Relaxed surfaces of NbIrSi (Pnma)

Miller indices refer to the conventional cell with roughly a = 6.4 Å, b = 3.8 Å, c = 7.3 Å. A slab's termination, or an adsorbate's site, needn't be the most stable one. Unless it was free, the lattice is the bulk crystal's, which may come from another functional.

A (112) slab (12 Ir, 12 Nb and 12 Si atoms), relaxed in r2SCAN:
36
Lattice="7.4687 0 0 -3.6257 9.7812 0 0 0 20.9414" pbc="T T F"
Si -0.813 4.659 7.385
Si 2.141 2.186 7.535
Ir 0.554 6.658 7.659
Ir 1.354 0.06 8.039
Nb 4.194 3.968 8.011
Nb 2.519 8.796 8.059
Ir 4.282 1.255 8.164
Nb -0.63 2.121 8.328
Si -0.114 8.78 8.327
Si 2.845 6.225 8.397
Nb -2.068 6.849 8.402
Ir 1.415 4.184 8.497
Ir -1.153 4.486 9.85
Si 0.1 0.066 9.963
Si 4.793 2.546 10.119
Nb 2.253 1.751 10.295
Nb 0.785 6.74 10.27
Ir 3.486 7.557 10.49
Ir -1.348 8.762 10.451
Nb 3.512 4.788 10.647
Nb 1.354 9.58 10.671
Si 0.971 3.992 10.822
Si -1.804 6.473 10.979
Ir -0.552 2.052 11.092
Ir 4.349 2.354 12.444
Si 2.919 0.313 12.544
Nb -3.262 9.471 12.539
Nb -1.074 4.417 12.613
Si 2.253 7.54 12.614
Ir 1.482 5.284 12.777
Nb 1.57 2.57 12.93
Ir 4.411 6.478 12.903
Nb -0.38 7.523 12.883
Ir 1.585 9.661 13.283
Si 3.624 4.352 13.407
Si 6.578 1.879 13.557

A (112) slab with CO added as an adsorbate (1 C, 12 Ir, 12 Nb, 1 O and 12 Si atoms), relaxed in r2SCAN with the first 18 atoms held:
38
Lattice="7.4687 0 0 -3.6257 9.7812 0 0 0 20.9414" pbc="T T F"
Si -0.813 4.659 6.135
Si 2.141 2.186 6.285
Ir 0.554 6.658 6.409
Ir 1.354 0.06 6.789
Nb 4.194 3.968 6.761
Nb 2.519 8.796 6.809
Ir 4.282 1.255 6.914
Nb -0.63 2.121 7.078
Si 2.845 6.225 7.147
Si -0.114 8.78 7.077
Ir 1.415 4.184 7.247
Nb -2.068 6.849 7.152
Ir -1.153 4.486 8.6
Si 0.1 0.066 8.713
Si 4.793 2.546 8.869
Nb 2.253 1.751 9.045
Nb 0.785 6.74 9.02
Ir 3.486 7.557 9.24
Ir -1.343 8.731 9.228
Nb 3.504 4.773 9.394
Nb 1.345 9.577 9.426
Si 0.957 4.005 9.571
Si -1.831 6.468 9.792
Ir -0.537 2.053 9.851
Si 2.924 0.371 11.249
Ir 4.359 2.383 11.181
Si 2.156 7.573 11.281
Nb -1.087 4.448 11.385
Nb -3.235 9.369 11.406
Ir 1.454 5.306 11.522
Nb 1.556 2.58 11.67
Ir 4.297 6.502 11.701
Nb -0.406 7.595 11.839
Ir 1.547 9.68 12.034
Si 3.584 4.347 12.175
Si 6.564 1.883 12.297
C -2.352 8.101 12.839
O -1.4 7.894 13.662

A (112) slab with CO added as an adsorbate (1 C, 12 Ir, 12 Nb, 1 O and 12 Si atoms), relaxed in r2SCAN with the first 18 atoms held:
38
Lattice="7.4687 0 0 -3.6257 9.7812 0 0 0 20.9414" pbc="T T F"
Si -0.813 4.659 6.135
Si 2.141 2.186 6.285
Ir 0.554 6.658 6.409
Ir 1.354 0.06 6.789
Nb 4.194 3.968 6.761
Nb 2.519 8.796 6.809
Ir 4.282 1.255 6.914
Nb -0.63 2.121 7.078
Si 2.845 6.225 7.147
Si -0.114 8.78 7.077
Ir 1.415 4.184 7.247
Nb -2.068 6.849 7.152
Ir -1.153 4.486 8.6
Si 0.1 0.066 8.713
Si 4.793 2.546 8.869
Nb 2.253 1.751 9.045
Nb 0.785 6.74 9.02
Ir 3.486 7.557 9.24
Ir -1.355 8.759 9.205
Nb 3.522 4.794 9.398
Nb 1.357 9.581 9.42
Si 0.98 3.998 9.574
Ir -0.558 2.057 9.84
Si -1.819 6.472 9.753
Ir 4.342 2.353 11.185
Si 2.902 0.343 11.278
Nb -1.071 4.418 11.339
Si 2.245 7.54 11.319
Nb -3.266 9.519 11.294
Ir 1.446 5.296 11.531
Nb -0.319 7.567 11.606
Nb 1.529 2.555 11.693
Ir 4.381 6.5 11.795
Ir 1.563 9.651 12.016
Si 3.541 4.314 12.111
Si 6.544 1.888 12.305
C -2.579 7.186 13.455
O -2.215 7.575 14.482

A (112) slab (12 Ir, 12 Nb and 12 Si atoms), relaxed in HSE06+D4 with the first 18 atoms held:
36
Lattice="7.4687 0 0 -3.6257 9.7812 0 0 0 20.9414" pbc="T T F"
Si -0.813 4.659 6.135
Si 2.141 2.186 6.285
Ir 0.554 6.658 6.409
Ir 1.354 0.06 6.789
Nb 4.194 3.968 6.761
Nb 2.519 8.796 6.809
Ir 4.282 1.255 6.914
Nb -0.63 2.121 7.078
Si 2.845 6.225 7.147
Si -0.114 8.78 7.077
Ir 1.415 4.184 7.247
Nb -2.068 6.849 7.152
Ir -1.153 4.486 8.6
Si 0.1 0.066 8.713
Si 4.793 2.546 8.869
Nb 2.253 1.751 9.045
Nb 0.785 6.74 9.02
Ir 3.486 7.557 9.24
Ir -1.356 8.752 9.175
Nb 3.522 4.788 9.361
Nb 1.369 9.573 9.379
Si 0.977 3.988 9.543
Si -1.797 6.476 9.71
Ir -0.547 2.054 9.8
Ir 4.36 2.334 11.143
Si 2.927 0.31 11.233
Nb -1.066 4.408 11.316
Si 2.264 7.534 11.316
Nb -3.252 9.469 11.252
Ir 1.514 5.274 11.469
Nb 1.556 2.555 11.628
Ir 4.396 6.431 11.601
Nb -0.344 7.53 11.563
Ir 1.585 9.643 11.979
Si 3.623 4.313 12.083
Si 6.573 1.863 12.237

A (112) slab with CO added as an adsorbate (1 C, 12 Ir, 12 Nb, 1 O and 12 Si atoms), relaxed in HSE06+D4 with the first 18 atoms held:
38
Lattice="7.4687 0 0 -3.6257 9.7812 0 0 0 20.9414" pbc="T T F"
Si -0.813 4.659 6.135
Si 2.141 2.186 6.285
Ir 0.554 6.658 6.409
Ir 1.354 0.06 6.789
Nb 4.194 3.968 6.761
Nb 2.519 8.796 6.809
Ir 4.282 1.255 6.914
Nb -0.63 2.121 7.078
Si 2.845 6.225 7.147
Si -0.114 8.78 7.077
Ir 1.415 4.184 7.247
Nb -2.068 6.849 7.152
Ir -1.153 4.486 8.6
Si 0.1 0.066 8.713
Si 4.793 2.546 8.869
Nb 2.253 1.751 9.045
Nb 0.785 6.74 9.02
Ir 3.486 7.557 9.24
Ir -1.363 8.75 9.179
Nb 3.539 4.801 9.357
Nb 1.374 9.575 9.373
Si 0.993 3.995 9.546
Si -1.807 6.471 9.726
Ir -0.558 2.056 9.799
Ir 4.334 2.336 11.137
Si 2.911 0.332 11.225
Nb -1.062 4.398 11.292
Si 2.26 7.536 11.283
Nb -3.248 9.523 11.261
Ir 1.469 5.289 11.474
Nb -0.296 7.554 11.541
Nb 1.514 2.533 11.643
Ir 4.379 6.467 11.725
Si 3.535 4.293 12.033
Ir 1.561 9.632 11.955
Si 6.532 1.871 12.238
C -2.634 7.129 13.412
O -2.32 7.503 14.451
